Relaxed structures: HfNb2B4

In HfNb2B4, one B atom in 20 (9-fold site) was replaced by C or Ga. All runs used one cell of 35 atoms, in which the atoms and the lattice relaxed.

HfNb2B4 (Immm), relaxed in r2SCAN+SOC (our DFT code):
{"group": "Immm", "cell": {"a": 3.162, "b": 3.356, "c": 14.176}, "sites": [["B", "4i", 0, 0, 0.4353], ["B", "4j", 0, 0.5, 0.1329], ["Hf", "2a", 0, 0, 0], ["Nb", "4j", 0, 0.5, 0.3141]]}

HfNb2B4 (Immm), relaxed in mBEEF (VASP):
{"group": "Immm", "cell": {"a": 3.137, "b": 3.348, "c": 14.068}, "sites": [["B", "4i", 0, 0, 0.4353], ["B", "4j", 0, 0.5, 0.1326], ["Hf", "2a", 0, 0, 0], ["Nb", "4j", 0, 0.5, 0.3139]]}

HfNb2B4 (Immm), relaxed in HSE06 (our DFT code):
{"group": "Immm", "cell": {"a": 3.156, "b": 3.346, "c": 14.125}, "sites": [["B", "4i", 0, 0, 0.435], ["B", "4j", 0, 0.5, 0.1337], ["Hf", "2a", 0, 0, 0], ["Nb", "4j", 0, 0.5, 0.314]]}

C substituting for B (9-fold site) in HfNb2B4 (Immm), 1 in 20, relaxed in r2SCAN (our DFT code):
35
Lattice="6.2978 -3.3581 0 3.1485 6.7154 0 4.7232 1.6786 7.0764" pbc="T T T"
B 4.732 -1.679 0.916
B 1.566 1.679 0.916
B 4.723 1.683 0.921
B 7.872 1.678 0.92
B 4.723 5.032 0.921
B 6.298 -1.679 1.88
B 3.146 1.679 1.875
B 6.297 1.681 1.882
B 9.446 1.676 1.882
B 6.3 5.036 1.875
Nb 4.722 0.001 2.628
Nb 7.87 0.001 2.63
Nb 4.723 3.358 2.641
Nb 7.874 3.356 2.63
Nb 4.724 6.715 2.628
Nb 9.458 -1.671 4.448
Nb 6.29 1.686 4.45
Nb 9.454 1.671 4.45
Nb 6.285 5.028 4.448
Nb 9.446 5.036 4.442
B 7.877 0.001 5.189
C 4.723 3.358 5.242
B 7.867 3.356 5.189
B 11.023 3.366 5.193
B 7.87 6.706 5.193
B 9.47 0 6.15
B 6.274 3.357 6.15
B 9.443 3.361 6.157
B 12.595 3.357 6.155
B 9.449 6.711 6.157
Hf 7.872 1.678 7.073
Hf 11.02 1.683 7.074
Hf 7.869 5.035 7.075
Hf 11.023 5.037 7.075
Hf 7.872 8.39 7.074

C substituting for B (9-fold site) in HfNb2B4 (Immm), 1 in 20, relaxed in PBEsol (our DFT code):
35
Lattice="6.2727 -3.3331 0 3.1362 6.6658 0 4.7044 1.6664 7.0405" pbc="T T T"
B 4.712 -1.667 0.913
B 1.561 1.667 0.913
B 4.705 1.671 0.917
B 7.841 1.666 0.916
B 4.704 4.995 0.917
B 6.273 -1.667 1.876
B 3.134 1.667 1.871
B 6.272 1.668 1.878
B 9.409 1.664 1.878
B 6.274 4.999 1.871
Nb 4.704 0 2.617
Nb 7.838 0.002 2.619
Nb 4.704 3.333 2.632
Nb 7.843 3.331 2.619
Nb 4.705 6.666 2.617
Nb 9.423 -1.656 4.424
Nb 6.263 1.676 4.426
Nb 9.419 1.657 4.426
Nb 6.259 4.989 4.424
Nb 9.409 4.999 4.417
B 7.845 0.001 5.158
C 4.704 3.333 5.206
B 7.837 3.331 5.158
B 10.979 3.343 5.161
B 7.838 6.656 5.161
B 9.432 0 6.117
B 6.249 3.333 6.117
B 9.407 3.336 6.124
B 12.545 3.333 6.123
B 9.411 6.662 6.124
Hf 4.705 1.664 7.036
Hf 7.841 1.666 7.037
Hf 10.976 1.669 7.036
Hf 7.839 4.998 7.039
Hf 10.979 5.001 7.039

C substituting for B (9-fold site) in HfNb2B4 (Immm), 1 in 20, relaxed in r2SCAN+SOC (our DFT code):
35
Lattice="6.2963 -3.3574 0 3.1475 6.7136 0 4.7219 1.6781 7.0754" pbc="T T T"
B 4.73 -1.679 0.915
B 1.566 1.678 0.915
B 4.722 1.683 0.92
B 7.87 1.678 0.919
B 4.721 5.031 0.92
B 6.296 -1.679 1.88
B 3.146 1.678 1.875
B 6.296 1.681 1.882
B 9.444 1.675 1.882
B 6.298 5.035 1.875
Nb 4.721 0 2.628
Nb 7.868 0.001 2.629
Nb 4.722 3.357 2.64
Nb 7.872 3.355 2.629
Nb 4.722 6.713 2.628
Nb 9.456 -1.671 4.447
Nb 6.288 1.685 4.449
Nb 9.452 1.67 4.449
Nb 6.284 5.027 4.447
Nb 9.444 5.035 4.442
B 7.875 0.001 5.188
C 4.722 3.357 5.241
B 7.865 3.355 5.188
B 11.02 3.365 5.192
B 7.868 6.704 5.192
B 9.467 -0.001 6.15
B 6.273 3.356 6.15
B 9.441 3.36 6.156
B 12.592 3.356 6.155
B 9.447 6.709 6.156
Hf 7.87 1.678 7.072
Hf 11.017 1.682 7.073
Hf 7.867 5.034 7.074
Hf 11.02 5.035 7.074
Hf 7.87 8.387 7.073

C substituting for B (9-fold site) in HfNb2B4 (Immm), 1 in 20, relaxed in mBEEF (VASP):
35
Lattice="6.2465 -3.3494 0 3.1224 6.6972 0 4.6844 1.6739 7.0215" pbc="T T T"
B 4.693 -1.675 0.908
B 1.553 1.674 0.908
B 4.685 1.678 0.912
B 7.807 1.674 0.911
B 4.684 5.018 0.912
B 6.246 -1.675 1.862
B 3.12 1.674 1.855
B 6.246 1.676 1.863
B 9.369 1.671 1.863
B 6.248 5.022 1.855
Nb 4.684 0 2.611
Nb 7.805 0.001 2.612
Nb 4.684 3.348 2.624
Nb 7.81 3.346 2.612
Nb 4.685 6.696 2.611
Nb 9.382 -1.666 4.411
Nb 6.238 1.683 4.413
Nb 9.377 1.664 4.413
Nb 6.233 5.013 4.411
Nb 9.369 5.022 4.404
B 7.812 0 5.153
C 4.684 3.348 5.208
B 7.803 3.347 5.153
B 10.932 3.358 5.157
B 7.805 6.687 5.157
B 9.391 -0.001 6.104
B 6.224 3.348 6.104
B 12.492 3.347 6.108
B 9.365 3.352 6.11
B 9.372 6.692 6.11
Hf 4.685 1.671 7.018
Hf 7.807 1.674 7.018
Hf 10.93 1.676 7.018
Hf 7.805 5.022 7.02
Hf 10.932 5.022 7.02

C substituting for B (9-fold site) in HfNb2B4 (Immm), 1 in 20, relaxed in HSE06 (our DFT code):
35
Lattice="6.2859 -3.3464 0 3.1419 6.6908 0 4.7139 1.6722 7.0505" pbc="T T T"
B 4.722 -1.673 0.917
B 1.563 1.673 0.917
B 4.714 1.677 0.922
B 7.857 1.672 0.921
B 4.713 5.013 0.922
B 6.286 -1.674 1.883
B 3.14 1.673 1.878
B 6.285 1.675 1.885
B 9.428 1.669 1.885
B 6.287 5.017 1.878
Nb 4.713 0 2.621
Nb 7.854 0.001 2.622
Nb 4.714 3.345 2.636
Nb 7.859 3.343 2.622
Nb 4.714 6.69 2.621
Nb 9.441 -1.664 4.43
Nb 6.276 1.681 4.432
Nb 9.437 1.662 4.432
Nb 6.272 5.008 4.43
Nb 9.428 5.017 4.424
B 7.86 0 5.16
C 4.714 3.345 5.21
B 7.853 3.343 5.16
B 11.001 3.354 5.164
B 7.854 6.681 5.164
B 9.452 -0.001 6.122
B 6.261 3.345 6.122
B 9.425 3.348 6.13
B 12.57 3.344 6.128
B 9.43 6.686 6.13
Hf 4.715 1.669 7.047
Hf 7.857 1.672 7.047
Hf 10.999 1.674 7.047
Hf 7.854 5.016 7.05
Hf 11.001 5.018 7.05

Ga substituting for B (9-fold site) in HfNb2B4 (Immm), 1 in 20, relaxed in r2SCAN (our DFT code):
35
Lattice="6.3999 -3.383 0 3.2 6.7662 0 4.8 1.6916 7.1396" pbc="T T T"
Hf 3.2 0 0.009
Hf 6.402 0.022 0.035
Hf 3.206 3.395 0.001
Hf 6.393 3.371 0.001
Hf 9.597 3.361 0.035
B 4.787 -1.69 0.931
B 1.613 1.69 0.931
B 4.796 1.683 0.916
B 8 1.692 0.922
B 4.804 5.083 0.916
B 6.4 -1.691 1.899
B 3.201 1.687 1.907
B 6.404 1.689 1.897
B 9.596 1.694 1.897
B 6.399 5.079 1.907
Nb 4.8 3.383 2.564
Nb 4.804 0.002 2.656
Nb 8.007 -0.005 2.652
Nb 7.993 3.388 2.652
Nb 4.796 6.764 2.656
Nb 9.531 -1.764 4.464
Nb 6.458 1.616 4.458
Nb 9.542 1.767 4.458
Nb 6.468 5.147 4.464
Nb 9.6 5.075 4.493
Ga 4.8 3.383 5.135
B 11.187 3.368 5.249
B 8.012 6.781 5.249
B 7.993 -0.012 5.256
B 8.007 3.395 5.256
B 9.604 3.382 6.217
B 12.8 3.383 6.221
B 9.596 6.767 6.217
B 9.48 -0.004 6.283
B 6.52 3.387 6.283

Ga substituting for B (9-fold site) in HfNb2B4 (Immm), 1 in 20, relaxed in PBEsol (our DFT code):
35
Lattice="6.3736 -3.358 0 3.1866 6.7156 0 4.7801 1.6788 7.1051" pbc="T T T"
Hf 3.187 0 0.009
Hf 6.376 0.021 0.036
Hf 6.367 3.346 0.001
Hf 9.558 3.337 0.036
Hf 3.193 3.37 0.001
B 4.768 -1.677 0.93
B 1.605 1.677 0.93
B 4.776 1.67 0.914
B 7.967 1.679 0.921
B 4.784 5.045 0.914
B 6.374 -1.679 1.895
B 3.188 1.674 1.902
B 6.378 1.676 1.892
B 9.556 1.681 1.892
B 6.372 5.041 1.902
Nb 4.784 0.002 2.645
Nb 7.974 -0.005 2.641
Nb 4.78 3.358 2.553
Nb 7.96 3.362 2.641
Nb 4.776 6.713 2.645
Nb 9.491 -1.751 4.441
Nb 6.433 1.605 4.434
Nb 9.5 1.752 4.434
Nb 6.443 5.108 4.441
Nb 9.56 5.036 4.469
Ga 4.78 3.358 5.108
B 7.96 -0.013 5.224
B 11.141 3.341 5.22
B 7.973 3.37 5.224
B 7.979 6.732 5.22
B 9.563 3.356 6.185
B 12.747 3.357 6.189
B 9.557 6.717 6.185
B 9.441 -0.005 6.251
B 6.493 3.362 6.251

Ga substituting for B (9-fold site) in HfNb2B4 (Immm), 1 in 20, relaxed in r2SCAN+SOC (our DFT code):
35
Lattice="6.399 -3.3815 0 3.1997 6.7634 0 4.7994 1.6909 7.1388" pbc="T T T"
Hf 3.2 0 0.009
Hf 6.402 0.022 0.035
Hf 3.206 3.394 0.001
Hf 6.393 3.37 0.001
Hf 9.596 3.36 0.035
B 4.786 -1.689 0.931
B 1.613 1.689 0.931
B 4.796 1.683 0.916
B 7.999 1.691 0.922
B 4.803 5.081 0.916
B 6.399 -1.691 1.898
B 3.201 1.686 1.907
B 6.403 1.689 1.896
B 9.595 1.693 1.896
B 6.398 5.077 1.907
Nb 4.799 3.382 2.564
Nb 4.804 0.002 2.655
Nb 8.006 -0.004 2.652
Nb 7.992 3.387 2.652
Nb 4.795 6.762 2.655
Nb 9.53 -1.763 4.464
Nb 6.457 1.615 4.458
Nb 9.541 1.767 4.458
Nb 6.467 5.145 4.464
Nb 9.599 5.073 4.493
Ga 4.799 3.382 5.135
B 11.186 3.367 5.249
B 8.011 6.778 5.249
B 7.992 -0.012 5.256
B 8.006 3.394 5.256
B 9.603 3.381 6.217
B 12.798 3.382 6.221
B 9.595 6.764 6.217
B 9.479 -0.004 6.283
B 6.519 3.386 6.283

Ga substituting for B (9-fold site) in HfNb2B4 (Immm), 1 in 20, relaxed in mBEEF (VASP):
35
Lattice="6.3489 -3.3724 0 3.1735 6.743 0 4.7612 1.6853 7.0839" pbc="T T T"
Hf 3.174 0 0.009
Hf 6.351 0.02 0.034
Hf 3.181 3.383 0.001
Hf 6.341 3.359 0.001
Hf 9.52 3.35 0.034
B 4.747 -1.685 0.925
B 1.601 1.684 0.925
B 4.758 1.676 0.908
B 7.935 1.685 0.913
B 4.764 5.066 0.908
B 6.349 -1.687 1.876
B 3.176 1.681 1.889
B 6.352 1.683 1.876
B 9.519 1.687 1.876
B 6.346 5.061 1.889
Nb 4.761 3.371 2.546
Nb 4.766 0.002 2.639
Nb 7.944 -0.004 2.634
Nb 7.927 3.374 2.634
Nb 4.756 6.74 2.639
Nb 9.455 -1.757 4.426
Nb 6.404 1.612 4.42
Nb 9.467 1.758 4.42
Nb 6.416 5.127 4.426
Nb 9.522 5.056 4.455
Ga 4.761 3.371 5.103
B 7.925 -0.011 5.22
B 7.946 3.381 5.22
B 11.099 3.356 5.213
B 7.945 6.757 5.213
B 9.397 -0.005 6.237
B 6.474 3.375 6.237
B 9.529 3.369 6.168
B 12.697 3.37 6.172
B 9.515 6.743 6.168

Ga substituting for B (9-fold site) in HfNb2B4 (Immm), 1 in 20, relaxed in HSE06 (our DFT code):
35
Lattice="6.3886 -3.3719 0 3.1946 6.7443 0 4.7916 1.6862 7.115" pbc="T T T"
Hf 3.194 0 0.009
Hf 6.391 0.021 0.036
Hf 3.201 3.384 0.001
Hf 6.383 3.36 0.001
Hf 9.581 3.351 0.036
B 4.778 -1.684 0.932
B 1.61 1.684 0.932
B 4.788 1.678 0.917
B 7.986 1.686 0.923
B 4.796 5.066 0.917
B 6.389 -1.686 1.903
B 3.195 1.681 1.911
B 6.393 1.684 1.901
B 9.579 1.689 1.901
B 6.388 5.063 1.911
Nb 4.795 0.002 2.649
Nb 7.993 -0.004 2.646
Nb 4.792 3.372 2.554
Nb 7.979 3.377 2.646
Nb 4.788 6.742 2.649
Nb 9.514 -1.757 4.448
Nb 6.447 1.611 4.441
Nb 9.525 1.762 4.441
Nb 6.458 5.13 4.448
Nb 9.583 5.058 4.476
Ga 4.792 3.372 5.111
B 7.979 -0.012 5.227
B 7.993 3.384 5.227
B 11.168 3.358 5.22
B 7.999 6.759 5.22
B 9.587 3.372 6.191
B 12.777 3.373 6.195
B 9.58 6.745 6.191
B 9.463 -0.004 6.259
B 6.509 3.376 6.259
